Relaxed point defects in Cd5Se4S (P3m1)

Each is one defect in a periodic cell, named by the atoms that it adds and removes. Nearby atoms may have rearranged, and its site needn't be the most stable one. Unless it was free, the lattice is the bulk crystal's, which may come from another functional.

Sb in place of one Se atom (Cd40S8SbSe31, charge +1), loosely relaxed in r2SCAN+rVV10:
80
Lattice="8.5622 0 0 4.2811 7.4151 0 0 0 34.9162" pbc="T T T"
Cd 4.501 0.139 0.144
Cd 0.248 0.079 0.203
Cd 6.609 3.905 0.209
S 8.787 2.606 0.676
S 4.467 2.602 0.78
S 10.899 6.285 0.78
S 6.656 6.326 0.904
Cd 4.349 2.507 3.338
Cd 8.679 2.527 3.264
Cd 10.78 6.205 3.338
Cd 6.51 6.219 3.457
Se 0.077 0.082 4.183
Se 4.4 0.061 4.232
Se 6.536 3.722 4.183
Se 2.236 3.757 4.214
Cd 0.086 0.084 6.853
Cd 4.385 0.079 6.893
Cd 2.233 3.78 6.88
Cd 6.522 3.77 6.852
S 6.491 6.233 7.527
S 4.359 2.537 7.562
S 8.638 2.53 7.561
S 10.785 6.235 7.563
Cd 4.211 2.425 10.098
Cd 8.478 2.413 10.095
Cd 6.344 6.124 10.062
Cd 10.637 6.122 10.099
Se 6.363 3.677 10.986
Se 10.637 3.661 10.976
Se 8.5 7.372 10.958
Se 12.792 7.372 10.985
Cd 6.354 3.694 13.62
Cd 10.618 3.676 13.609
Cd 8.486 7.389 13.591
Cd 12.778 7.398 13.619
Se 4.189 2.431 14.488
Se 8.466 2.434 14.53
Se 6.336 6.148 14.521
Se 10.61 6.139 14.487
Cd 4.022 2.304 17.095
Cd 8.301 2.3 17.149
Cd 6.187 6.023 17.136
Cd 10.447 6.007 17.093
Se 6.167 3.56 18.019
Se 10.47 3.558 18.023
Se 12.602 7.246 18.021
Se 8.347 7.275 18.032
Cd 6.174 3.622 20.628
Cd 10.5 3.604 20.626
Cd 8.428 7.345 20.637
Cd 12.631 7.272 20.63
Se 8.311 2.341 21.463
Se 6.245 6.089 21.508
Se 4.036 2.363 21.625
Se 10.485 6.03 21.631
Cd 7.984 2.136 24.022
Cd 6.049 5.952 24.087
Cd 3.865 2.168 24.227
Cd 10.255 5.95 24.237
Se 10.19 3.401 25.072
Se 5.988 3.523 25.063
Se 12.48 7.135 25.059
Se 8.19 7.188 25.257
Cd 0.38 0.268 27.538
Sb 9.424 2.969 27.549
Cd 6.844 3.904 27.534
Cd 4.496 0.14 27.808
Cd 3.054 4.233 28.605
Se 6.612 6.282 28.637
Se 4.977 2.517 28.915
Se 11.088 6.756 28.894
Cd 6.595 6.266 31.228
Cd 4.551 2.468 31.525
Cd 10.835 6.399 31.499
Cd 8.678 2.52 32.239
Se 2.36 3.832 32.165
Se 4.374 0.046 32.396
Se 6.546 3.928 32.438
Se 4.53 7.388 32.431
Cd 2.41 3.874 34.9

Sb in place of one Se atom (Cd90S18SbSe71, charge -1), relaxed in r2SCAN+rVV10:
180
Lattice="12.8433 0 0 6.4217 11.1226 0 0 0 34.9162" pbc="T T T"
Cd 4.294 0.007 -0.003
Cd 8.578 0.007 -0.003
Cd 2.154 3.714 -0.003
Cd 6.436 3.715 0.008
Cd 10.718 3.714 -0.003
Cd 4.295 7.424 -0.003
Cd 8.576 7.424 -0.003
Cd 12.857 7.423 0.007
S 4.29 2.475 0.719
S 8.576 2.475 0.719
S 12.854 2.475 0.719
S 6.433 6.187 0.719
S 10.711 6.183 0.719
S 14.997 6.183 0.719
S 8.572 9.892 0.719
S 12.854 9.894 0.719
S 17.137 9.892 0.719
Cd 4.263 2.456 3.257
Cd 8.556 2.456 3.256
Cd 12.83 2.457 3.257
Cd 6.409 6.174 3.256
Cd 10.685 6.165 3.257
Cd 14.975 6.165 3.257
Cd 8.547 9.876 3.257
Cd 12.83 9.879 3.257
Cd 17.114 9.876 3.257
Se 6.413 3.699 4.135
Se 12.834 7.406 4.141
Se 10.696 3.698 4.16
Se 14.973 3.698 4.159
Se 8.554 7.409 4.16
Se 17.116 7.409 4.159
Se 10.692 11.113 4.159
Se 14.978 11.113 4.159
Se 19.257 11.114 4.163
Cd 0.013 0.007 6.818
Cd 4.288 0.006 6.815
Cd 8.581 0.006 6.814
Cd 2.148 3.712 6.815
Cd 6.436 3.716 6.785
Cd 10.72 3.711 6.815
Cd 4.294 7.429 6.814
Cd 8.573 7.429 6.816
Cd 12.856 7.422 6.793
S 4.297 2.481 7.502
S 8.567 2.48 7.507
S 12.853 2.473 7.534
S 6.431 6.179 7.507
S 10.715 6.186 7.503
S 14.991 6.186 7.503
S 8.569 9.894 7.534
S 12.854 9.889 7.502
S 17.138 9.894 7.532
Cd 4.287 2.472 10.047
Cd 10.694 6.169 10.048
Cd 14.964 6.171 10.048
Cd 12.831 9.868 10.047
Cd 12.831 2.437 10.087
Cd 8.533 2.47 10.052
Cd 6.409 6.149 10.052
Cd 8.53 9.887 10.087
Cd 17.128 9.884 10.085
Se 4.28 0.001 10.927
Se 2.143 3.701 10.929
Se 10.686 3.701 10.935
Se 4.274 7.397 10.933
Se 8.551 7.399 10.934
Se 14.969 11.121 10.932
Se 6.413 3.7 10.995
Se 12.832 7.406 10.955
Se 19.254 11.113 11.018
Cd 4.316 0.032 13.577
Cd 8.575 0.025 13.584
Cd 2.183 3.724 13.58
Cd 10.705 3.726 13.588
Cd 4.307 7.416 13.585
Cd 8.579 7.411 13.586
Cd 12.862 7.428 13.612
Cd 0.022 0.012 13.715
Cd 6.444 3.724 13.662
Se 4.294 2.479 14.53
Se 8.585 2.476 14.527
Se 12.863 2.529 14.451
Se 6.437 6.2 14.527
Se 10.718 6.188 14.498
Se 15.001 6.187 14.49
Se 8.623 9.876 14.452
Se 12.859 9.899 14.489
Se 17.103 9.875 14.463
Cd 12.841 2.456 17.118
Cd 14.948 6.152 17.141
Cd 17.055 9.842 17.137
Cd 8.567 9.876 17.12
Cd 12.812 9.857 17.139
Cd 8.581 2.441 17.195
Cd 4.258 2.452 17.199
Cd 6.409 6.206 17.195
Cd 10.683 6.155 17.153
Se 6.424 3.707 18.037
Se 10.706 3.715 18.062
Se 14.978 3.719 18.068
Se 8.58 7.399 18.061
Se 12.826 7.399 18.058
Se 17.072 7.367 18.066
Se 10.722 11.104 18.069
Se 14.92 11.097 18.068
Sb 19.226 11.082 18.082
Cd 6.45 3.724 20.674
Cd 10.758 3.698 20.696
Cd 14.981 3.711 20.703
Cd 12.862 7.424 20.71
Cd 8.583 7.469 20.694
Cd 17.142 7.473 20.698
Cd 10.705 11.116 20.703
Cd 15.042 11.11 20.699
Cd 0.044 0.027 20.769
Se 4.301 2.481 21.592
Se 8.584 2.475 21.591
Se 6.437 6.196 21.59
Se 10.71 6.182 21.601
Se 15.007 6.19 21.609
Se 12.866 9.897 21.609
Se 12.867 2.507 21.712
Se 8.605 9.889 21.711
Se 17.14 9.895 21.704
Cd 4.261 2.453 24.222
Cd 8.545 2.451 24.22
Cd 6.402 6.165 24.219
Cd 10.687 6.161 24.225
Cd 14.959 6.159 24.233
Cd 12.821 9.866 24.233
Cd 12.823 2.471 24.332
Cd 8.563 9.855 24.332
Cd 17.076 9.851 24.323
Se 6.409 3.695 25.147
Se 4.287 0.002 25.191
Se 8.524 0.001 25.191
Se 2.149 3.702 25.19
Se 10.665 3.705 25.189
Se 4.267 7.371 25.191
Se 8.549 7.372 25.19
Se 12.827 7.4 25.164
Se 19.245 11.102 25.194
Cd 0.023 0.014 27.817
Cd 4.313 0.021 27.821
Cd 8.577 0.021 27.821
Cd 2.173 3.727 27.819
Cd 6.444 3.723 27.78
Cd 10.717 3.727 27.818
Cd 4.305 7.42 27.821
Cd 8.585 7.419 27.82
Cd 12.865 7.429 27.796
Se 4.308 2.488 28.734
Se 8.571 2.488 28.733
Se 12.861 2.487 28.722
Se 6.44 6.179 28.733
Se 10.727 6.193 28.736
Se 14.995 6.194 28.735
Se 8.585 9.895 28.723
Se 12.861 9.889 28.736
Se 17.137 9.895 28.724
Cd 4.268 2.456 31.369
Cd 8.542 2.457 31.367
Cd 12.827 2.454 31.357
Cd 6.406 6.158 31.368
Cd 10.688 6.163 31.37
Cd 14.966 6.163 31.369
Cd 8.546 9.87 31.357
Cd 12.827 9.867 31.37
Cd 17.108 9.869 31.359
Se 6.411 3.694 32.282
Se 10.692 3.693 32.269
Se 14.972 3.693 32.269
Se 8.55 7.404 32.269
Se 12.832 7.401 32.28
Se 17.114 7.403 32.27
Se 10.69 11.109 32.27
Se 14.974 11.11 32.27
Se 19.254 11.109 32.265
Cd 0.014 0.007 34.91

Sb in place of one Se atom (Cd90S18SbSe71, atomic moments summing to 0.6 μB), relaxed in r2SCAN+rVV10:
180
Lattice="12.8433 0 0 6.4217 11.1226 0 0 0 34.9162" pbc="T T T"
S 4.267 2.46 0.693
S 8.554 2.459 0.693
S 12.832 2.459 0.694
S 6.411 6.172 0.694
S 10.689 6.167 0.694
S 14.975 6.167 0.693
S 8.549 9.877 0.694
S 12.832 9.879 0.693
S 17.115 9.877 0.692
Cd 4.256 2.454 3.23
Cd 8.547 2.454 3.23
Cd 12.823 2.455 3.231
Cd 6.402 6.17 3.231
Cd 10.679 6.163 3.231
Cd 14.967 6.162 3.229
Cd 8.54 9.872 3.231
Cd 12.822 9.876 3.23
Cd 17.106 9.873 3.23
Se 6.405 3.696 4.115
Se 10.689 3.696 4.134
Se 14.966 3.695 4.133
Se 8.546 7.406 4.135
Se 12.828 7.404 4.117
Se 17.108 7.406 4.133
Se 10.685 11.111 4.133
Se 14.969 11.11 4.132
Se 19.249 11.111 4.136
Cd 6.406 3.694 6.759
Cd 10.693 3.692 6.783
Cd 14.969 3.692 6.781
Cd 8.548 7.407 6.784
Cd 12.831 7.403 6.762
Cd 17.112 7.408 6.78
Cd 10.685 11.11 6.781
Cd 14.975 11.109 6.78
Cd 19.252 11.111 6.785
S 4.269 2.459 7.495
S 8.54 2.46 7.485
S 12.829 2.455 7.505
S 6.405 6.158 7.484
S 10.692 6.167 7.484
S 14.965 6.166 7.484
S 8.545 9.875 7.508
S 12.827 9.87 7.484
S 17.112 9.875 7.51
Cd 12.819 2.438 10.045
Cd 4.265 2.456 10.029
Cd 8.51 2.459 10.019
Cd 6.389 6.132 10.018
Cd 10.687 6.164 10.019
Cd 14.946 6.159 10.018
Cd 8.525 9.875 10.048
Cd 12.811 9.858 10.018
Cd 17.108 9.874 10.049
Se 10.669 3.69 10.905
Se 14.967 3.694 10.926
Se 8.534 7.387 10.905
Se 12.823 7.4 10.949
Se 17.102 7.387 10.91
Se 10.686 11.108 10.93
Se 14.951 11.111 10.914
Se 6.394 3.688 10.98
Se 19.244 11.107 10.975
Cd 10.667 3.713 13.539
Cd 4.28 7.366 13.545
Cd 8.547 7.378 13.538
Cd 0.034 0.025 13.636
Cd 8.518 0.02 13.551
Cd 2.152 3.727 13.566
Cd 6.402 3.694 13.634
Cd 12.846 7.416 13.594
Cd 10.727 11.118 13.57
Se 12.822 2.517 14.444
Se 8.586 9.842 14.439
Se 17.098 9.868 14.368
Se 4.249 2.45 14.511
Se 8.554 2.464 14.512
Se 6.411 6.17 14.514
Se 10.694 6.173 14.477
Se 14.981 6.179 14.516
Se 12.842 9.879 14.524
Cd 16.972 9.765 16.965
Cd 12.646 2.486 17.082
Cd 10.736 6.185 17.115
Cd 8.479 9.664 17.071
Cd 4.156 2.391 17.161
Cd 8.504 2.459 17.163
Cd 6.385 6.104 17.165
Cd 14.966 6.125 17.168
Cd 12.796 9.901 17.178
Se 14.866 3.654 18.047
Se 10.586 11.033 18.045
Se 6.318 3.628 18.052
Se 10.598 3.76 18.089
Se 8.558 7.269 18.094
Se 4.265 7.386 18.073
Se 12.852 7.42 18.065
Se 14.98 11.103 18.066
Sb 19.215 11.081 18.108
Cd 6.392 3.692 20.699
Cd 10.705 3.682 20.735
Cd 14.926 3.672 20.696
Cd 8.538 7.435 20.739
Cd 12.814 7.396 20.722
Cd 17.099 7.439 20.735
Cd 10.643 11.09 20.696
Cd 14.988 11.092 20.729
Cd 19.246 11.115 20.833
Se 4.24 2.446 21.588
Se 8.531 2.453 21.601
Se 6.389 6.161 21.603
Se 10.673 6.162 21.624
Se 14.962 6.153 21.594
Se 12.81 9.879 21.59
Se 12.815 2.479 21.721
Se 8.552 9.861 21.721
Se 17.085 9.866 21.712
Cd 4.235 2.444 24.229
Cd 8.523 2.449 24.242
Cd 6.382 6.154 24.244
Cd 14.941 6.151 24.235
Cd 12.801 9.864 24.231
Cd 10.674 6.16 24.259
Cd 12.802 2.47 24.36
Cd 8.544 9.848 24.361
Cd 17.065 9.851 24.356
Se 6.38 3.683 25.149
Se 10.643 3.7 25.193
Se 14.973 3.7 25.188
Se 8.527 7.365 25.193
Se 12.818 7.403 25.159
Se 17.087 7.366 25.183
Se 10.692 11.117 25.187
Se 14.923 11.116 25.183
Se 19.23 11.101 25.199
Cd 4.287 0.005 27.827
Cd 8.543 0.005 27.823
Cd 2.147 3.712 27.828
Cd 6.413 3.704 27.787
Cd 10.685 3.712 27.832
Cd 4.275 7.4 27.824
Cd 8.555 7.4 27.832
Cd 12.84 7.414 27.8
Cd 19.258 11.121 27.831
Se 4.279 2.47 28.728
Se 8.54 2.47 28.724
Se 12.833 2.473 28.712
Se 6.409 6.161 28.724
Se 10.702 6.179 28.728
Se 14.966 6.177 28.728
Se 8.558 9.878 28.713
Se 12.832 9.872 28.728
Se 17.105 9.876 28.71
Cd 12.82 2.454 31.348
Cd 8.539 9.87 31.349
Cd 17.1 9.87 31.347
Cd 4.261 2.456 31.367
Cd 8.535 2.456 31.363
Cd 6.398 6.158 31.363
Cd 10.682 6.163 31.366
Cd 14.959 6.163 31.366
Cd 12.821 9.867 31.366
Se 10.685 3.692 32.249
Se 8.542 7.404 32.249
Se 17.106 7.404 32.249
Se 14.967 11.109 32.25
Se 19.245 11.109 32.244
Se 6.403 3.694 32.263
Se 14.963 3.693 32.25
Se 12.825 7.401 32.262
Se 10.682 11.108 32.251
Cd 6.413 3.699 34.904
Cd 10.695 3.698 34.891
Cd 14.974 3.697 34.892
Cd 8.553 7.408 34.891
Cd 12.835 7.406 34.903
Cd 17.116 7.407 34.891
Cd 10.692 11.113 34.892
Cd 14.976 11.113 34.891
Cd 19.256 11.114 34.887
